Relaxed surfaces of MgCoCrS4 (Imma)

Miller indices refer to the conventional cell with roughly a = 7.1 Å, b = 7.0 Å, c = 10.0 Å. A slab's termination, or an adsorbate's site, needn't be the most stable one. Unless it was free, the lattice is the bulk crystal's, which may come from another functional.

A (110) slab (12 Co, 12 Cr, 12 Mg and 48 S atoms), relaxed in r2SCAN:
84
Lattice="9.9686 0 0 0 9.99 0 0 0 29.2726" pbc="T T F"
S 2.414 2.795 8.173
Mg 9.695 2.77 8.243
S 7.655 7.886 8.248
S 9.74 0.099 8.306
S 4.655 4.841 8.342
S 7.268 2.376 8.399
S 2.384 7.348 8.499
Cr 4.848 2.503 8.576
Co 2.424 5.065 8.634
S 0.141 5.199 8.568
Cr 0.006 7.63 8.581
S 5.155 0.099 8.662
Co 7.439 0.093 8.659
Mg 6.239 6.322 9.434
Mg 1.506 1.125 9.676
S 5.093 2.266 10.844
S 2.259 5.111 10.822
S 7.271 0.159 10.853
Cr 7.468 2.531 10.856
S 9.886 2.704 10.875
Co 9.966 5.03 10.909
S 0.161 7.303 10.854
Cr 2.559 7.47 10.898
Co 5.029 -0.001 10.979
S 7.652 4.947 11.048
S 4.954 7.677 11.022
S 2.768 9.84 11.17
Mg 3.77 3.767 12.16
Mg 8.744 8.746 12.165
S 7.621 2.711 13.227
S 9.804 4.883 13.19
S 2.66 7.679 13.301
S 4.851 9.877 13.284
Cr 0.039 2.478 13.353
Co 7.515 5 13.37
Cr 5.044 7.486 13.4
Co 2.545 9.972 13.426
S 2.419 2.281 13.48
S 7.431 7.292 13.548
S 0.234 0.08 13.584
S 5.224 5.095 13.558
Mg 6.314 1.264 14.647
Mg 1.262 6.259 14.625
S 2.351 0.1 15.715
S 0.144 2.297 15.725
S 7.341 5.075 15.689
Co 5.03 4.977 15.847
S 5.156 7.276 15.793
Co 0.06 0.005 15.903
Cr 2.531 2.491 15.873
Cr 7.536 7.473 15.92
S 4.915 2.684 15.972
S 2.724 4.882 15.989
S 9.923 7.706 16.046
S 7.739 9.878 16.083
Mg 8.8 3.751 17.108
Mg 3.805 8.762 17.113
S 4.807 4.845 18.103
S 9.892 9.942 18.225
S 2.621 2.682 18.251
Co 2.547 4.994 18.294
Co 7.578 0.035 18.364
S 7.415 2.309 18.419
Cr 5.016 2.475 18.375
S 0.304 5.154 18.421
S 2.482 7.261 18.429
Cr 0.107 7.526 18.417
S 7.658 7.7 18.397
S 5.316 0.116 18.451
Mg 6.069 6.12 19.596
Mg 1.336 1.327 19.839
Co 5.151 0.07 20.639
Co 0.137 5.088 20.615
S 2.42 5.094 20.612
S 7.434 0.204 20.705
Cr 7.569 2.636 20.692
Cr 2.727 7.498 20.697
S 5.191 2.353 20.774
S 0.307 7.371 20.875
S 2.921 9.836 20.931
S 9.889 2.89 21.025
S 7.804 5.094 20.967
Mg 7.849 7.766 21.028
S 5.161 7.79 21.1

A (110) slab (12 Co, 12 Cr, 12 Mg and 48 S atoms, net moment 1.5 μB), relaxed in r2SCAN with the first 28 atoms held:
84
Lattice="9.9686 0 0 0 9.99 0 0 0 28.2123" pbc="T T F"
Mg 8.786 3.743 12.144
Mg 3.802 8.738 12.144
S 4.868 4.898 13.204
S 9.852 9.893 13.204
S 2.67 2.699 13.282
S 7.655 7.694 13.282
Co 7.547 0 13.39
Cr 5.055 2.498 13.39
Co 2.563 4.995 13.39
Cr 0.071 7.493 13.39
S 7.44 2.296 13.498
S 2.455 7.291 13.498
S 5.242 0.097 13.576
S 0.258 5.092 13.576
Mg 1.324 1.252 14.636
Mg 6.308 6.247 14.636
S 7.374 0.097 15.697
S 2.39 5.092 15.697
S 5.177 2.296 15.774
S 0.192 7.291 15.774
Co 5.069 0 15.882
Cr 7.561 2.498 15.882
Co 0.085 4.995 15.882
Cr 2.577 7.493 15.882
S 9.946 2.699 15.99
S 4.962 7.694 15.99
S 7.748 4.898 16.068
S 2.764 9.893 16.068
S 7.463 2.858 8.102
S 2.478 7.854 8.088
S 4.737 0.082 8.201
S 9.713 5.08 8.208
Mg 4.695 2.823 8.274
Mg 9.674 7.819 8.275
S 2.301 2.415 8.394
S 7.284 7.413 8.409
Cr 9.846 2.668 8.531
Cr 4.864 7.665 8.53
Co 2.435 0.126 8.56
S 0.148 0.216 8.567
Co 7.412 5.12 8.558
S 5.131 5.212 8.562
Mg 6.522 1.125 9.569
Mg 1.536 6.124 9.568
S 0.153 2.29 10.812
S 7.301 5.13 10.848
S 5.135 7.284 10.808
Co 0.048 0.016 10.915
S 2.315 0.134 10.872
Cr 2.534 2.475 10.891
S 4.966 2.67 10.87
Co 5.035 5.01 10.911
Cr 7.517 7.476 10.892
S 9.95 7.667 10.87
S 2.761 4.864 11.118
S 7.745 9.861 11.121
Mg 3.788 3.732 17.105
Mg 8.788 8.737 17.098
S 9.88 4.91 18.202
S 4.905 9.903 18.209
Co 2.589 0 18.337
S 0.326 0.116 18.323
S 7.658 2.683 18.273
Co 7.565 4.996 18.333
S 2.672 7.683 18.273
S 2.464 2.247 18.4
Cr 0.077 2.49 18.41
S 5.337 5.095 18.374
S 7.445 7.264 18.419
Cr 5.055 7.498 18.418
Mg 6.305 1.303 19.796
Mg 1.24 6.358 19.763
Co 4.996 5.022 20.502
Co 0.031 0.012 20.632
S 2.398 0.102 20.628
Cr 2.592 2.478 20.647
S 7.333 5.088 20.615
Cr 7.568 7.498 20.681
S 0.232 2.282 20.82
S 2.795 4.842 20.811
S 5.2 7.252 20.815
S 4.911 2.842 21.048
S 7.758 9.825 21.029
S 9.867 7.778 21.158

A (001) slab (8 Co, 8 Cr, 8 Mg and 32 S atoms, net moment 1.9 μB), relaxed in r2SCAN with the first 28 atoms held:
56
Lattice="7.0288 0 0 0 7.0688 0 0 0 33.2558" pbc="T T F"
S 3.667 0 12.155
S 6.876 0 12.155
Cr 5.272 1.767 12.356
Cr 5.272 5.302 12.356
S 3.667 3.534 12.557
S 6.876 3.534 12.557
Mg 1.757 0 13.601
S 5.272 2.031 14.756
S 5.272 5.038 14.756
Co 0 3.534 14.854
Co 3.514 3.534 14.854
S 1.757 2.031 14.951
S 1.757 5.038 14.951
Mg 5.272 0 16.106
S 0.152 3.534 17.15
S 3.362 3.534 17.15
Cr 1.757 1.767 17.351
Cr 1.757 5.302 17.351
S 0.152 0 17.552
S 3.362 0 17.552
Mg 5.272 3.534 18.597
Co 0 0 19.849
Co 3.514 0 19.849
S 1.757 1.504 19.751
S 1.757 5.565 19.751
S 5.272 1.504 19.946
S 5.272 5.565 19.946
Mg 1.757 3.534 21.101
S 0.256 3.534 7.165
S 3.258 3.534 7.167
S 0.134 0 7.564
S 3.38 0 7.564
Cr 1.757 1.765 7.616
Cr 1.757 5.304 7.616
Mg 5.272 3.534 8.452
Co 3.515 0 9.855
Co 7.028 0 9.855
S 1.757 1.469 9.856
S 5.272 1.513 9.94
S 1.757 5.6 9.856
S 5.272 5.556 9.94
Mg 1.757 3.534 11.126
S 3.7 0 22.107
S 6.912 0 22.278
Cr 5.264 1.776 22.353
S 3.67 3.534 22.419
Cr 5.264 5.293 22.353
S 6.821 3.534 22.459
Mg 1.971 0 23.671
Co 6.859 3.534 24.656
S 5.146 2.01 24.815
Co 3.305 3.534 24.754
S 5.146 5.059 24.815
Mg 6.534 0 25.043
S 1.455 1.993 25.05
S 1.455 5.075 25.05

A (001) slab (8 Co, 8 Cr, 8 Mg and 32 S atoms, net moment 3.8 μB), relaxed in r2SCAN with the first 28 atoms held:
56
Lattice="7.0288 0 0 0 7.0688 0 0 0 33.2558" pbc="T T F"
S 3.667 0 12.155
S 6.876 0 12.155
Cr 5.272 1.767 12.356
Cr 5.272 5.302 12.356
S 3.667 3.534 12.557
S 6.876 3.534 12.557
Mg 1.757 0 13.601
S 5.272 2.031 14.756
S 5.272 5.038 14.756
Co 0 3.534 14.854
Co 3.514 3.534 14.854
S 1.757 2.031 14.951
S 1.757 5.038 14.951
Mg 5.272 0 16.106
S 0.152 3.534 17.15
S 3.362 3.534 17.15
Cr 1.757 1.767 17.351
Cr 1.757 5.302 17.351
S 0.152 0 17.552
S 3.362 0 17.552
Mg 5.272 3.534 18.597
Co 0 0 19.849
Co 3.514 0 19.849
S 1.757 1.504 19.751
S 1.757 5.565 19.751
S 5.272 1.504 19.946
S 5.272 5.565 19.946
Mg 1.757 3.534 21.101
S 0.25 3.534 7.158
S 3.258 3.534 7.169
S 0.14 0 7.565
S 3.369 0 7.565
Cr 1.754 1.773 7.614
Cr 1.754 5.295 7.614
Mg 5.273 3.534 8.453
Co 0.001 0 9.857
Co 3.513 0 9.856
S 1.757 1.47 9.856
S 5.271 1.514 9.939
S 1.757 5.599 9.856
S 5.271 5.555 9.939
Mg 1.757 3.534 11.126
S 3.702 0 22.117
S 6.928 0 22.233
Cr 5.287 1.762 22.355
S 3.689 3.534 22.399
Cr 5.287 5.306 22.355
S 6.835 3.534 22.478
Mg 1.95 0 23.678
Co 3.186 3.534 24.688
Co 6.832 3.534 24.689
S 5.165 1.973 24.821
S 5.165 5.096 24.821
S 1.391 1.933 25.12
S 1.391 5.136 25.12
Mg 6.569 0 25.178

A (211) slab (16 Co, 16 Cr, 16 Mg and 64 S atoms), relaxed in r2SCAN:
112
Lattice="12.2149 0 0 4.1258 13.4963 0 0 0 26.3634" pbc="T T F"
S 2.509 1.151 7.562
S 5.439 8.054 7.723
S 8.462 1.203 7.789
S 3.637 4.855 7.856
S 5.249 11.758 7.86
S 10.282 7.995 7.956
Co 0.564 0.362 8.093
S 9.151 4.493 8.235
S 11.174 11.265 8.156
Mg 7.899 8.549 8.303
Mg 6.332 1.842 8.538
Cr 13.069 12.54 8.72
Co 10.06 2.485 8.806
Cr 11.011 5.897 8.767
Cr 5.176 6.037 8.816
Co 11.995 9.225 8.806
Cr 7.13 12.694 8.835
Mg 2.211 3.162 8.916
Mg 4.21 9.804 8.924
S 12.967 7.194 9.076
S 10.915 0.387 9.209
S 12.005 3.702 9.262
S 13.994 10.383 9.273
S 8.191 10.677 9.513
S 6.214 3.988 9.59
S 5.039 0.151 9.665
S 7.222 6.789 9.844
Co 10.18 11.661 10.209
Co 8.183 4.861 10.327
S 9.244 2.907 10.834
S 11.223 9.745 10.802
S 12.142 12.623 10.815
S 10.134 5.844 10.883
S 4.351 6.204 10.957
S 6.426 12.929 11.006
Mg 14.167 6.756 11.101
S 3.16 2.691 11.178
S 5.188 9.404 11.198
Mg 16.295 13.464 11.248
Cr 11.279 3.91 11.623
Cr 13.279 10.668 11.626
Co 4.085 0.644 11.723
Cr 5.087 4.02 11.719
Cr 7.134 10.739 11.697
Co 6.136 7.356 11.772
Mg 10.15 7.953 12.003
Mg 8.135 1.169 12.091
S 9.1 12.063 12.208
S 7.044 5.285 12.305
S 5.867 1.874 12.474
S 12.361 1.99 12.537
S 13.227 4.986 12.55
S 7.898 8.616 12.504
S 14.38 8.731 12.511
S 15.234 11.719 12.581
Co 2.084 3.058 13.18
Co 4.105 9.782 13.184
S 3.17 1.121 13.783
S 5.177 7.854 13.814
S 6.043 10.85 13.826
S 4.023 4.109 13.852
S 10.506 4.224 13.86
S 12.536 10.966 13.889
S 11.36 7.554 14.058
S 9.304 0.777 14.156
Mg 10.269 11.671 14.272
Mg 8.254 4.886 14.361
Co 12.268 5.484 14.591
Cr 13.317 8.819 14.645
Co 14.319 12.195 14.64
Cr 11.27 2.101 14.666
Cr 5.124 2.172 14.738
Cr 7.124 8.93 14.74
Mg 6.234 12.872 15.116
S 13.216 3.436 15.165
S 15.244 10.148 15.186
Mg 4.236 6.083 15.263
S 14.053 6.636 15.406
S 16.104 13.407 15.358
S 6.262 0.217 15.548
S 8.27 6.996 15.48
S 9.16 9.933 15.53
S 7.181 3.095 15.562
Co 10.22 7.979 16.036
Co 8.224 1.179 16.154
S 11.182 6.051 16.52
S 13.365 12.689 16.699
S 12.19 8.852 16.773
S 10.213 2.162 16.85
S 4.41 2.457 17.09
S 6.399 9.138 17.101
S 7.489 12.453 17.154
S 5.437 5.646 17.288
Mg 1.979 3.036 17.439
Mg 3.978 9.678 17.447
Cr 11.274 0.146 17.529
Cr 13.228 6.803 17.548
Cr 5.335 0.3 17.643
Co 6.408 3.615 17.558
Cr 7.393 6.943 17.597
Co 8.344 10.355 17.558
Mg 12.072 10.998 17.825
Mg 10.505 4.29 18.06
S 9.253 8.347 18.129
S 7.23 1.575 18.208
Co 5.624 12.478 18.27
S 8.122 4.845 18.407
S 0.94 1.081 18.503
S 2.552 7.984 18.508
S 12.965 4.786 18.64
S 9.942 11.637 18.575
S 3.68 11.689 18.801

A (013) slab (16 Co, 16 Cr, 16 Mg and 64 S atoms, net moment 4 μB), relaxed in r2SCAN:
112
Lattice="7.0688 0 0 0 23.3332 0 0 0 26.3574" pbc="T T F"
S 3.534 15.571 7.714
S 1.607 21.262 7.709
S 5.462 21.262 7.709
S 1.768 9.041 7.795
S 5.301 9.041 7.795
S 0 4.36 8.05
S 3.534 4.382 8.16
Mg 0 7.048 8.178
S 0 15.853 8.16
Mg 3.534 17.792 8.401
Co 0 22.423 8.617
Cr 1.783 2.95 8.745
Cr 5.285 2.95 8.745
Co 0 19.991 8.732
Cr 1.766 14.386 8.792
Cr 5.303 14.386 8.792
Co 3.534 8.332 8.886
Mg 0 10.388 8.898
Mg 3.534 22.205 8.919
S 0 1.298 9.027
S 3.534 12.816 9.035
S 3.534 1.343 9.338
S 0 12.861 9.467
S 1.533 18.501 9.535
S 5.536 18.501 9.535
S 2.026 6.82 9.696
S 5.043 6.82 9.696
Co 0 16.909 10.222
Co 3.534 5.285 10.307
S 0 21.17 10.83
S 2.056 3.662 10.901
S 5.013 3.662 10.901
S 3.534 9.34 10.856
S 1.481 15.317 10.886
S 5.588 15.317 10.886
Mg 3.534 11.77 11.144
S 3.534 21.204 11.139
Mg 0 0.261 11.233
S 0 9.506 11.193
Co 3.534 2.115 11.631
Co 0 13.748 11.688
Cr 1.775 19.693 11.665
Cr 5.294 19.693 11.665
Cr 1.765 7.986 11.756
Cr 5.304 7.986 11.756
Mg 0 4.327 11.979
Mg 3.534 15.927 12.067
S 0 18.155 12.193
S 3.534 6.45 12.304
S 2.047 0.572 12.455
S 5.022 0.572 12.455
S 1.512 12.226 12.52
S 5.557 12.226 12.52
S 3.534 18.313 12.538
S 0 6.635 12.613
Co 0 10.63 13.204
Co 3.534 22.295 13.154
S 3.534 2.957 13.744
S 0 14.612 13.819
S 2.022 20.699 13.838
S 5.047 20.699 13.838
S 1.488 9.02 13.903
S 5.581 9.02 13.903
S 0 3.142 14.053
S 3.534 14.77 14.164
Mg 0 16.998 14.29
Mg 3.534 5.265 14.379
Cr 1.77 1.606 14.602
Cr 5.299 1.606 14.602
Co 0 7.477 14.727
Cr 1.76 13.232 14.693
Cr 5.309 13.232 14.693
Co 3.534 19.177 14.669
Mg 3.534 9.331 15.124
S 3.534 0.086 15.165
S 0 11.721 15.218
Mg 0 21.155 15.213
S 0 0.252 15.501
S 1.478 5.93 15.457
S 5.591 5.93 15.457
S 3.534 11.755 15.527
S 2.054 17.608 15.471
S 5.015 17.608 15.471
Co 0 4.307 16.05
Co 3.534 16.016 16.135
S 1.508 2.771 16.661
S 5.561 2.771 16.661
S 2.001 14.424 16.822
S 5.068 14.424 16.822
S 3.534 20.064 16.891
S 0 8.249 17.019
S 3.534 8.294 17.33
S 0 20.109 17.322
Mg 0 10.72 17.438
Co 0 1.26 17.471
Mg 3.534 22.537 17.46
Cr 1.751 6.641 17.613
Cr 5.318 6.641 17.613
Co 3.534 12.934 17.626
Cr 1.769 18.539 17.565
Cr 5.3 18.539 17.565
Co 3.534 10.502 17.741
Mg 0 15.133 17.957
Mg 3.534 2.544 18.179
S 0 5.21 18.197
S 3.534 17.072 18.198
S 3.534 5.231 18.307
S 1.766 0.551 18.562
S 5.302 0.551 18.562
S 1.928 11.663 18.649
S 5.141 11.663 18.649
S 0 17.354 18.644
